Relaxed structures from a DFT study of these cases:
- W on Si's site in CoSi2 (Fm-3m)
- off-center W on Co's site in CoSi2 (Fm-3m)
- interstitial W in CoSi2 (Fm-3m)

They can include metastable forms and reference structures, such as a clean host or a free molecule. Learned potentials proposed many of the starting structures, and made any amorphous part.

A periodic cell (Co64Si128W), relaxed in r2SCAN:
193
Lattice="0 10.632 10.632 10.632 0 10.632 10.632 10.632 0" pbc="T T T"
Co 2.658 2.658 0.016
Co 7.974 7.974 -0.001
Si 1.224 1.224 1.224
Si 4.092 4.092 1.224
Si 6.656 6.656 1.332
Si 9.292 9.292 1.332
Co 2.658 0.016 2.658
Co 0.016 2.658 2.658
W 2.658 2.658 2.658
Co 5.3 2.658 2.658
Co 2.658 5.3 2.658
Si 6.67 3.986 3.986
Si 9.303 6.645 3.987
Si 3.986 6.67 3.986
Si 6.656 6.656 3.984
Si 6.645 9.303 3.987
Si 9.292 9.292 3.984
Si 11.962 9.278 3.986
Si 9.278 11.962 3.986
Si 4.092 1.224 4.092
Si 1.224 4.092 4.092
Si 4.092 4.092 4.092
Si 11.856 11.856 4.092
Co 2.658 2.658 5.3
Co 5.343 5.343 5.343
Co 10.63 5.318 5.318
Co 7.974 7.974 5.317
Co 5.318 10.63 5.318
Co 10.605 10.605 5.343
Si 9.303 3.987 6.645
Si 9.303 6.645 6.645
Si 11.961 6.645 6.645
Si 3.987 9.303 6.645
Si 6.645 9.303 6.645
Si 6.645 11.961 6.645
Si 6.656 1.332 6.656
Si 3.986 3.986 6.67
Si 6.656 3.984 6.656
Si 1.332 6.656 6.656
Si 3.984 6.656 6.656
Si 6.659 6.659 6.659
Si 9.289 9.289 6.659
Si 11.964 9.292 6.656
Si 14.616 9.292 6.656
Si 9.292 11.964 6.656
Si 11.962 11.962 6.67
Si 14.618 11.962 6.67
Si 9.292 14.616 6.656
Si 11.962 14.618 6.67
Co 7.974 -0.001 7.974
Co 7.974 5.317 7.974
Co -0.001 7.974 7.974
Co 5.317 7.974 7.974
Co 10.631 7.974 7.974
Co 15.949 7.974 7.974
Co 7.974 10.631 7.974
Co 13.29 10.633 7.976
Co 10.633 13.29 7.976
Co 15.947 13.29 7.976
Co 7.974 15.949 7.974
Co 13.29 15.947 7.976
Si 9.292 1.332 9.292
Si 6.645 3.987 9.303
Si 9.292 3.984 9.292
Si 11.962 3.986 9.278
Si 3.987 6.645 9.303
Si 6.645 6.645 9.303
Si 9.289 6.659 9.289
Si 11.964 6.656 9.292
Si 14.616 6.656 9.292
Si 1.332 9.292 9.292
Si 3.984 9.292 9.292
Si 6.659 9.289 9.289
Si 9.303 9.303 9.303
Si 11.961 9.303 9.303
Si 14.619 9.303 9.303
Si 17.277 9.303 9.303
Si 3.986 11.962 9.278
Si 6.656 11.964 9.292
Si 9.303 11.961 9.303
Si 11.961 11.961 9.31
Si 14.619 11.961 9.31
Si 17.277 11.961 9.303
Si 6.656 14.616 9.292
Si 9.303 14.619 9.303
Si 11.961 14.619 9.31
Si 14.619 14.619 9.31
Si 9.303 17.277 9.303
Si 11.961 17.277 9.303
Co 5.318 5.318 10.63
Co 10.605 5.343 10.605
Co 7.974 7.974 10.631
Co 13.29 7.976 10.633
Co 5.343 10.605 10.605
Co 10.63 10.63 10.63
Co 15.95 10.63 10.63
Co 7.976 13.29 10.633
Co 13.29 13.29 10.634
Co 18.604 13.29 10.633
Co 10.63 15.95 10.63
Co 13.29 18.604 10.633
Si 11.856 4.092 11.856
Si 4.092 11.856 11.856
Si 9.278 3.986 11.962
Si 6.645 6.645 11.961
Si 9.292 6.656 11.964
Si 11.962 6.67 11.962
Si 14.618 6.67 11.962
Si 3.986 9.278 11.962
Si 6.656 9.292 11.964
Si 9.303 9.303 11.961
Si 11.961 9.31 11.961
Si 14.619 9.31 11.961
Si 17.277 9.303 11.961
Si 6.67 11.962 11.962
Si 9.31 11.961 11.961
Si 11.961 11.961 11.961
Si 14.619 11.961 11.961
Si 17.27 11.961 11.961
Si 19.91 11.962 11.962
Si 6.67 14.618 11.962
Si 9.31 14.619 11.961
Si 11.961 14.619 11.961
Si 14.619 14.619 11.961
Si 17.27 14.619 11.961
Si 9.303 17.277 11.961
Si 11.961 17.27 11.961
Si 14.619 17.27 11.961
Si 11.962 19.91 11.962
Co 10.633 7.976 13.29
Co 15.947 7.976 13.29
Co 7.976 10.633 13.29
Co 13.29 10.634 13.29
Co 18.604 10.633 13.29
Co 10.634 13.29 13.29
Co 15.945 13.29 13.29
Co 7.976 15.947 13.29
Co 13.29 15.945 13.29
Co 18.604 15.947 13.29
Co 10.633 18.604 13.29
Co 15.947 18.604 13.29
Si 9.292 6.656 14.616
Si 11.962 6.67 14.618
Si 6.656 9.292 14.616
Si 9.303 9.303 14.619
Si 11.961 9.31 14.619
Si 14.619 9.31 14.619
Si 6.67 11.962 14.618
Si 9.31 11.961 14.619
Si 11.961 11.961 14.619
Si 14.619 11.961 14.619
Si 17.27 11.961 14.619
Si 9.31 14.619 14.619
Si 11.961 14.619 14.619
Si 14.619 14.619 14.619
Si 17.27 14.619 14.619
Si 19.91 14.618 14.618
Si 11.961 17.27 14.619
Si 14.619 17.27 14.619
Si 17.277 17.277 14.619
Si 14.618 19.91 14.618
Co 7.974 7.974 15.949
Co 13.29 7.976 15.947
Co 10.63 10.63 15.95
Co 7.976 13.29 15.947
Co 13.29 13.29 15.945
Co 18.604 13.29 15.947
Co 15.95 15.95 15.95
Co 13.29 18.604 15.947
Co 21.237 15.975 15.975
Co 15.975 21.237 15.975
Si 9.303 9.303 17.277
Si 11.961 9.303 17.277
Si 9.303 11.961 17.277
Si 11.961 11.961 17.27
Si 14.619 11.961 17.27
Si 11.961 14.619 17.27
Si 14.619 14.619 17.27
Si 17.277 14.619 17.277
Si 14.619 17.277 17.277
Si 17.277 17.277 17.277
Si 19.921 17.291 17.291
Si 17.291 19.921 17.291
Co 13.29 10.633 18.604
Co 10.633 13.29 18.604
Co 15.947 13.29 18.604
Co 13.29 15.947 18.604
Si 11.962 11.962 19.91
Si 14.618 14.618 19.91
Si 17.291 17.291 19.921
Si 19.921 19.921 19.921
Co 15.975 15.975 21.237
Co 21.237 21.237 21.237

A periodic cell (Co63Si128W), relaxed in r2SCAN:
192
Lattice="0 10.632 10.632 10.632 0 10.632 10.632 10.632 0" pbc="T T T"
Si 3.983 3.97 1.315
Si 6.658 6.669 1.307
Si 9.316 9.435 1.316
Si 1.629 1.406 1.629
Co 10.632 8.056 2.623
Co 10.632 13.221 2.602
Co 2.652 5.298 2.652
Co 5.301 7.95 2.653
Co 7.871 10.598 2.761
Si 4.029 1.364 4.029
Si 1.315 3.97 3.983
Si 3.99 3.986 3.99
Si 6.656 4.008 3.976
Si 3.981 6.627 3.981
Si 6.648 6.635 3.984
Si 9.325 6.669 3.974
Si 6.601 9.239 4.031
Si 9.288 9.303 4.013
Si 11.976 9.303 4.013
Si 9.285 11.942 4.074
Si 11.979 11.942 4.074
Co 5.316 5.317 5.316
Co 2.653 7.95 5.301
Co 7.979 7.95 5.331
Co 5.316 10.628 5.316
Co 10.632 10.621 5.344
Co 7.979 13.306 5.333
Co 13.284 13.306 5.333
Co 10.632 15.941 5.313
Si 6.603 1.364 6.603
Si 6.642 3.986 6.642
Si 9.317 3.97 6.649
Si 3.984 6.635 6.648
Si 4.031 9.239 6.601
Si 3.976 4.008 6.656
Si 6.651 6.627 6.651
Si 9.307 6.634 6.655
Si 11.956 6.634 6.655
Si 1.307 6.669 6.658
Si 6.652 9.297 6.652
Si 9.3 9.289 6.657
Si 11.964 9.289 6.657
Si 14.612 9.297 6.652
Si 6.651 11.963 6.651
Si 9.304 11.968 6.672
Si 11.96 11.968 6.672
Si 14.612 11.963 6.651
Si 9.303 14.634 6.661
Si 11.961 14.634 6.661
Co 2.761 10.598 7.871
Co 7.98 5.298 7.98
Co 5.331 7.95 7.979
Co 10.632 7.967 7.98
Co 7.977 10.63 7.977
Co 13.287 10.63 7.977
Co 5.333 13.306 7.979
Co 10.632 13.303 7.984
Co 15.931 13.306 7.979
Co 7.991 15.979 7.991
Co 13.273 15.979 7.991
Si 9.002 1.406 9.002
Si 6.649 3.97 9.317
Si 9.304 4.012 9.304
Si 11.96 4.012 9.304
Si 6.655 6.634 9.307
Si 9.302 6.646 9.302
Si 11.962 6.646 9.302
Si 14.609 6.634 9.307
Si 3.974 6.669 9.325
Si 4.013 9.303 9.288
Si 6.657 9.289 9.3
Si 9.306 9.301 9.306
Si 11.958 9.301 9.306
Si 14.606 9.289 9.3
Si 17.251 9.303 9.288
Si 1.316 9.435 9.316
Si 4.074 11.942 9.285
Si 17.19 11.942 9.285
Si 6.672 11.968 9.304
Si 9.306 11.965 9.306
Si 11.958 11.965 9.306
Si 14.592 11.968 9.304
Si 6.661 14.634 9.303
Si 9.311 14.64 9.311
Si 11.953 14.64 9.311
Si 14.603 14.634 9.303
Si 9.311 17.32 9.311
Si 11.953 17.32 9.311
W 10.632 0.711 10.632
Co 10.632 5.316 10.632
Co 7.98 7.967 10.632
Co 13.284 7.967 10.632
Co 2.623 8.056 10.632
Co 18.641 8.056 10.632
Co 5.344 10.621 10.632
Co 10.632 10.633 10.632
Co 15.92 10.621 10.632
Co 2.602 13.221 10.632
Co 18.662 13.221 10.632
Co 7.984 13.303 10.632
Co 13.28 13.303 10.632
Co 5.313 15.941 10.632
Co 15.951 15.941 10.632
Co 10.632 15.981 10.632
Si 17.281 14.602 11.947
Si 14.606 17.301 11.939
Si 11.948 20.067 11.948
Si 9.304 4.012 11.96
Si 11.96 4.012 11.96
Si 6.655 6.634 11.956
Si 9.302 6.646 11.962
Si 11.962 6.646 11.962
Si 14.609 6.634 11.956
Si 4.013 9.303 11.976
Si 6.657 9.289 11.964
Si 9.306 9.301 11.958
Si 11.958 9.301 11.958
Si 14.606 9.289 11.964
Si 17.251 9.303 11.976
Si 4.074 11.942 11.979
Si 17.19 11.942 11.979
Si 6.672 11.968 11.96
Si 9.306 11.965 11.958
Si 11.958 11.965 11.958
Si 14.592 11.968 11.96
Si 6.661 14.634 11.961
Si 9.311 14.64 11.953
Si 11.953 14.64 11.953
Si 14.603 14.634 11.961
Si 9.311 17.32 11.953
Si 11.953 17.32 11.953
Si 19.634 12.038 12.261
Co 10.632 7.967 13.284
Co 7.977 10.63 13.287
Co 13.287 10.63 13.287
Co 5.333 13.306 13.284
Co 10.632 13.303 13.28
Co 15.931 13.306 13.284
Co 18.611 15.93 13.284
Co 7.991 15.979 13.273
Co 13.273 15.979 13.273
Co 15.963 18.582 13.285
Co 13.393 21.23 13.393
Si 9.307 6.634 14.609
Si 11.956 6.634 14.609
Si 6.652 9.297 14.612
Si 9.3 9.289 14.606
Si 11.964 9.289 14.606
Si 14.612 9.297 14.612
Si 6.651 11.963 14.612
Si 9.304 11.968 14.592
Si 11.96 11.968 14.592
Si 14.612 11.963 14.612
Si 9.303 14.634 14.603
Si 11.961 14.634 14.603
Si 14.607 14.64 14.607
Si 17.274 14.618 14.622
Si 19.949 14.602 14.615
Si 11.939 17.301 14.606
Si 14.616 17.267 14.616
Si 17.283 17.259 14.613
Si 17.235 11.996 14.661
Si 14.663 19.871 14.663
Co 10.632 10.621 15.92
Co 7.979 13.306 15.931
Co 13.284 13.306 15.931
Co 15.948 15.949 15.948
Co 18.611 18.582 15.933
Co 15.948 21.26 15.948
Co 10.632 15.941 15.951
Co 13.285 18.582 15.963
Si 9.285 11.942 17.19
Si 11.979 11.942 17.19
Si 14.661 11.996 17.235
Si 17.233 19.871 17.233
Si 9.288 9.303 17.251
Si 11.976 9.303 17.251
Si 11.947 14.602 17.281
Si 14.622 14.618 17.274
Si 17.288 14.64 17.288
Si 14.613 17.259 17.283
Si 17.28 17.267 17.28
Si 19.957 17.301 17.29
Co 18.503 21.23 18.503
Co 10.632 8.056 18.641
Co 13.284 15.93 18.611
Co 15.933 18.582 18.611
Co 10.632 13.221 18.662
Si 12.261 12.038 19.634
Si 14.615 14.602 19.949
Si 19.948 20.067 19.948
Si 17.29 17.301 19.957

A periodic cell (Co64Si127W), relaxed in r2SCAN:
192
Lattice="0 10.632 10.632 10.632 0 10.632 10.632 10.632 0" pbc="T T T"
Co 5.325 5.325 -0.001
Co 7.965 7.965 -0.001
W 1.329 1.329 1.329
Si 3.999 3.999 1.325
Si 6.645 6.645 1.334
Si 9.291 9.291 1.325
Co 5.322 2.661 2.661
Co 2.661 5.322 2.661
Co 7.975 5.315 2.659
Co 5.315 7.975 2.659
Co 10.629 7.968 2.661
Co 7.968 10.629 2.661
Si 3.999 1.325 3.999
Si 1.325 3.999 3.999
Si 3.984 3.984 3.984
Si 6.647 3.99 3.99
Si 3.99 6.647 3.99
Si 6.645 6.645 3.984
Si 9.3 6.642 3.99
Si 6.642 9.3 3.99
Si 9.306 9.306 3.984
Si 11.965 9.291 3.999
Si 9.291 11.965 3.999
Si 11.961 11.961 4.023
Co 5.325 -0.001 5.325
Co 2.661 2.661 5.322
Co 7.975 2.659 5.315
Co -0.001 5.325 5.325
Co 5.317 5.317 5.317
Co 10.63 5.315 5.315
Co 2.659 7.975 5.315
Co 7.973 7.973 5.317
Co 13.291 7.965 5.325
Co 5.315 10.63 5.315
Co 10.629 10.629 5.322
Co 7.965 13.291 5.325
Si 6.645 1.334 6.645
Si 3.99 3.99 6.647
Si 6.645 3.984 6.645
Si 9.3 3.99 6.642
Si 1.334 6.645 6.645
Si 3.984 6.645 6.645
Si 6.645 6.645 6.645
Si 9.306 6.645 6.645
Si 11.956 6.645 6.645
Si 3.99 9.3 6.642
Si 6.645 9.306 6.645
Si 9.3 9.3 6.647
Si 11.96 9.3 6.65
Si 14.617 9.305 6.645
Si 6.645 11.956 6.645
Si 9.3 11.96 6.65
Si 14.622 11.962 6.65
Si 9.305 14.617 6.645
Si 11.962 14.622 6.65
Si 11.961 11.961 6.652
Co 7.965 -0.001 7.965
Co 5.315 2.659 7.975
Co 10.629 2.661 7.968
Co 2.659 5.315 7.975
Co 7.973 5.317 7.973
Co 13.291 5.325 7.965
Co -0.001 7.965 7.965
Co 5.317 7.973 7.973
Co 10.63 7.975 7.975
Co 15.946 7.976 7.976
Co 2.661 10.629 7.968
Co 7.975 10.63 7.975
Co 13.289 10.632 7.973
Co 5.325 13.291 7.965
Co 10.632 13.289 7.973
Co 7.976 15.946 7.976
Si 9.291 1.325 9.291
Si 6.642 3.99 9.3
Si 9.306 3.984 9.306
Si 11.965 3.999 9.291
Si 3.99 6.642 9.3
Si 6.645 6.645 9.306
Si 9.3 6.647 9.3
Si 11.96 6.65 9.3
Si 14.617 6.645 9.305
Si 1.325 9.291 9.291
Si 3.984 9.306 9.306
Si 6.647 9.3 9.3
Si 9.304 9.304 9.304
Si 11.962 9.303 9.303
Si 14.618 9.304 9.304
Si 17.277 9.305 9.305
Si 3.999 11.965 9.291
Si 6.65 11.96 9.3
Si 9.303 11.962 9.303
Si 11.961 11.961 9.304
Si 14.619 11.96 9.303
Si 17.272 11.962 9.3
Si 6.645 14.617 9.305
Si 9.304 14.618 9.304
Si 11.96 14.619 9.303
Si 14.618 14.618 9.304
Si 9.305 17.277 9.305
Si 11.962 17.272 9.3
Co 7.968 2.661 10.629
Co 5.315 5.315 10.63
Co 10.629 5.322 10.629
Co 2.661 7.968 10.629
Co 7.975 7.975 10.63
Co 13.289 7.973 10.632
Co 5.322 10.629 10.629
Co 10.633 10.633 10.633
Co 15.949 10.632 10.632
Co 7.973 13.289 10.632
Co 13.289 13.289 10.633
Co 10.632 15.949 10.632
Si 9.291 3.999 11.965
Si 11.961 4.023 11.961
Si 6.645 6.645 11.956
Si 9.3 6.65 11.96
Si 14.622 6.65 11.962
Si 11.961 6.652 11.961
Si 3.999 9.291 11.965
Si 6.65 9.3 11.96
Si 9.303 9.303 11.962
Si 11.961 9.304 11.961
Si 14.619 9.303 11.96
Si 17.272 9.3 11.962
Si 4.023 11.961 11.961
Si 6.652 11.961 11.961
Si 9.304 11.961 11.961
Si 11.961 11.961 11.961
Si 14.618 11.961 11.961
Si 17.27 11.961 11.961
Si 19.899 11.961 11.961
Si 6.65 14.622 11.962
Si 9.303 14.619 11.96
Si 11.961 14.618 11.961
Si 14.619 14.619 11.962
Si 17.272 14.622 11.96
Si 9.3 17.272 11.962
Si 11.961 17.27 11.961
Si 14.622 17.272 11.96
Si 11.961 19.899 11.961
Co 7.965 5.325 13.291
Co 5.325 7.965 13.291
Co 10.632 7.973 13.289
Co 7.973 10.632 13.289
Co 13.289 10.633 13.289
Co 10.633 13.289 13.289
Co 15.949 13.289 13.289
Co 21.252 13.302 13.302
Co 13.289 15.949 13.289
Co 13.302 21.252 13.302
Si 9.305 6.645 14.617
Si 11.962 6.65 14.622
Si 6.645 9.305 14.617
Si 9.304 9.304 14.618
Si 11.96 9.303 14.619
Si 14.618 9.304 14.618
Si 6.65 11.962 14.622
Si 9.303 11.96 14.619
Si 11.961 11.961 14.618
Si 14.619 11.962 14.619
Si 17.272 11.96 14.622
Si 9.304 14.618 14.618
Si 11.962 14.619 14.619
Si 14.618 14.618 14.618
Si 17.277 14.617 14.617
Si 19.919 14.635 14.635
Si 11.96 17.272 14.622
Si 14.617 17.277 14.617
Si 17.277 17.277 14.628
Si 14.635 19.919 14.635
Co 7.976 7.976 15.946
Co 10.632 10.632 15.949
Co 13.289 13.289 15.949
Co 15.946 15.946 15.946
Si 9.305 9.305 17.277
Si 11.962 9.3 17.272
Si 9.3 11.962 17.272
Si 11.961 11.961 17.27
Si 14.622 11.96 17.272
Si 11.96 14.622 17.272
Si 14.617 14.617 17.277
Si 17.277 14.628 17.277
Si 14.628 17.277 17.277
Si 17.277 17.277 17.277
Si 19.926 17.277 17.277
Si 17.277 19.926 17.277
Si 11.961 11.961 19.899
Si 14.635 14.635 19.919
Si 17.277 17.277 19.926
Si 19.919 19.919 19.919
Co 13.302 13.302 21.252
Co 21.252 21.252 21.252
